Relaxed surfaces of CoSi (P213)

Miller indices refer to the conventional cell with roughly a = 4.4 Å. A slab's termination, or an adsorbate's site, needn't be the most stable one. Unless it was free, the lattice is the bulk crystal's, which may come from another functional.

A (110) slab (12 Co and 12 Si atoms), relaxed in r2SCAN:
24
Lattice="4.383 0 0 0 6.1985 0 0 0 22.9287" pbc="T T F"
Si 1.556 1.409 7.067
Si 0.636 5.184 7.611
Co 3.769 0.872 7.657
Co 2.782 4.717 8.292
Co 0.647 3.063 8.453
Si 2.887 2.56 8.988
Co 1.564 0.659 9.222
Si 3.702 6.191 9.734
Si 1.5 4.62 10.103
Si 0.68 2.137 10.677
Co 3.753 3.982 10.702
Co 2.822 1.554 11.325
Co 0.631 6.195 11.603
Co 1.562 3.766 12.227
Si 2.871 5.611 12.251
Si 3.692 3.128 12.825
Si 1.511 1.557 13.195
Co 3.755 0.89 13.707
Si 0.696 5.188 13.941
Co 2.839 4.685 14.476
Co 0.59 3.031 14.637
Co 1.577 0.678 15.272
Si 2.827 2.564 15.317
Si 3.748 0.14 15.861

A (110) slab with H2O added as an adsorbate (24 Co, 2 H, 1 O and 24 Si atoms), relaxed in r2SCAN with the first 24 atoms held:
51
Lattice="4.383 6.1985 0 -4.383 6.1985 0 0 0 22.9287" pbc="T T F"
Si -2.827 7.608 5.817
Si 1.556 7.608 5.817
Co -0.614 0.872 6.407
Si 0.636 5.184 6.361
Co -0.614 7.07 6.407
Si 0.636 11.383 6.361
Co -1.601 4.717 7.042
Co 2.782 4.717 7.042
Co 0.647 3.063 7.203
Co 0.647 9.262 7.203
Si -1.496 2.56 7.738
Si -1.496 8.759 7.738
Co -2.819 6.858 7.972
Co 1.564 6.858 7.972
Si -0.681 6.191 8.484
Si 3.702 6.191 8.484
Si -2.883 4.62 8.853
Si 1.5 4.62 8.853
Si 0.68 2.137 9.427
Si 0.68 8.336 9.427
Co -0.63 3.982 9.452
Co -0.63 10.181 9.452
Co -1.561 7.752 10.075
Co 2.822 7.752 10.075
Co 0.631 6.196 10.35
Co -3.753 6.195 10.352
Co 1.565 3.766 10.978
Si -1.513 5.611 11
Si 2.87 5.613 10.997
Co 1.56 9.963 10.98
Si -0.691 3.128 11.573
Si -0.691 9.325 11.578
Si -2.871 7.759 11.94
Si 1.503 7.759 11.948
Co -0.623 7.077 12.457
Co 3.752 7.085 12.459
Si 0.698 5.183 12.689
Si 0.693 11.384 12.696
Co -1.548 4.684 13.223
Co 2.841 4.686 13.232
Co 0.585 3.026 13.389
Co 0.565 9.228 13.402
Co -2.784 6.906 14.011
Co 1.576 6.875 14.026
Si -1.559 2.567 14.069
Si -1.562 8.811 14.188
Si -0.64 6.334 14.605
Si 3.767 6.354 14.612
H 2.662 4.123 16.175
O -1.665 9.351 16.237
H 1.845 2.843 16.521

A (110) slab with NH3 added as an adsorbate (24 Co, 3 H, 1 N and 24 Si atoms), relaxed in r2SCAN with the first 24 atoms held:
52
Lattice="4.383 6.1985 0 -4.383 6.1985 0 0 0 22.9287" pbc="T T F"
Si -2.827 7.608 5.817
Si 1.556 7.608 5.817
Co -0.614 0.872 6.407
Si 0.636 5.184 6.361
Co -0.614 7.07 6.407
Si 0.636 11.383 6.361
Co -1.601 4.717 7.042
Co 2.782 4.717 7.042
Co 0.647 3.063 7.203
Co 0.647 9.262 7.203
Si -1.496 2.56 7.738
Si -1.496 8.759 7.738
Co -2.819 6.858 7.972
Co 1.564 6.858 7.972
Si -0.681 6.191 8.484
Si 3.702 6.191 8.484
Si -2.883 4.62 8.853
Si 1.5 4.62 8.853
Si 0.68 2.137 9.427
Si 0.68 8.336 9.427
Co -0.63 3.982 9.452
Co -0.63 10.181 9.452
Co -1.561 7.752 10.075
Co 2.822 7.752 10.075
Co -3.754 6.196 10.353
Co 0.63 6.197 10.353
Co 1.563 3.764 10.977
Si -1.512 5.614 11.001
Si 2.869 5.612 10.996
Co 1.563 9.964 10.974
Si -0.688 3.125 11.575
Si -0.695 9.326 11.576
Si -2.873 7.76 11.942
Si 1.503 7.754 11.949
Co -0.627 7.079 12.475
Co 3.75 7.085 12.464
Si 0.7 5.181 12.68
Si 0.691 11.387 12.688
Co -1.554 4.672 13.211
Co 2.839 4.685 13.23
Co 0.589 3.024 13.401
Co 0.58 9.234 13.379
Co -2.784 6.905 14.01
Co 1.569 6.873 14.033
Si -1.559 2.559 14.067
Si -1.545 8.818 14.222
Si -0.647 6.264 14.599
Si 3.764 6.34 14.614
N -1.289 9.133 16.196
H -1.246 10.14 16.345
H -0.411 8.711 16.491
H -2.053 8.732 16.733

A (110) slab with NH3 added as an adsorbate (24 Co, 3 H, 1 N and 24 Si atoms), relaxed in r2SCAN with the first 24 atoms held:
52
Lattice="4.383 6.1985 0 -4.383 6.1985 0 0 0 22.9287" pbc="T T F"
Si -2.827 7.608 5.817
Si 1.556 7.608 5.817
Co -0.614 0.872 6.407
Si 0.636 5.184 6.361
Co -0.614 7.07 6.407
Si 0.636 11.383 6.361
Co -1.601 4.717 7.042
Co 2.782 4.717 7.042
Co 0.647 3.063 7.203
Co 0.647 9.262 7.203
Si -1.496 2.56 7.738
Si -1.496 8.759 7.738
Co -2.819 6.858 7.972
Co 1.564 6.858 7.972
Si -0.681 6.191 8.484
Si 3.702 6.191 8.484
Si -2.883 4.62 8.853
Si 1.5 4.62 8.853
Si 0.68 2.137 9.427
Si 0.68 8.336 9.427
Co -0.63 3.982 9.452
Co -0.63 10.181 9.452
Co -1.561 7.752 10.075
Co 2.822 7.752 10.075
Co -3.756 6.197 10.352
Co 0.636 6.187 10.35
Co 1.535 3.763 11.009
Si -1.516 5.61 10.988
Si 2.875 5.606 11.002
Co 1.566 9.961 10.971
Si -0.673 3.131 11.604
Si -0.692 9.327 11.555
Si 1.504 7.733 11.926
Si -2.893 7.786 11.943
Co -0.633 7.081 12.436
Co -0.622 0.917 12.458
Si 0.697 5.162 12.711
Si 0.689 11.385 12.665
Co -1.549 4.674 13.202
Co 2.87 4.664 13.212
Co 0.601 9.225 13.35
Co 0.538 3.03 13.626
Si -1.647 2.527 13.992
Co 1.551 6.839 14.022
Co -2.812 6.874 13.986
Si -1.493 8.723 14.004
Si -0.665 6.343 14.588
Si 3.741 6.33 14.598
N 0.637 3.515 15.642
H 1.345 4.237 15.755
H -0.232 3.89 16.011
H 0.901 2.704 16.193
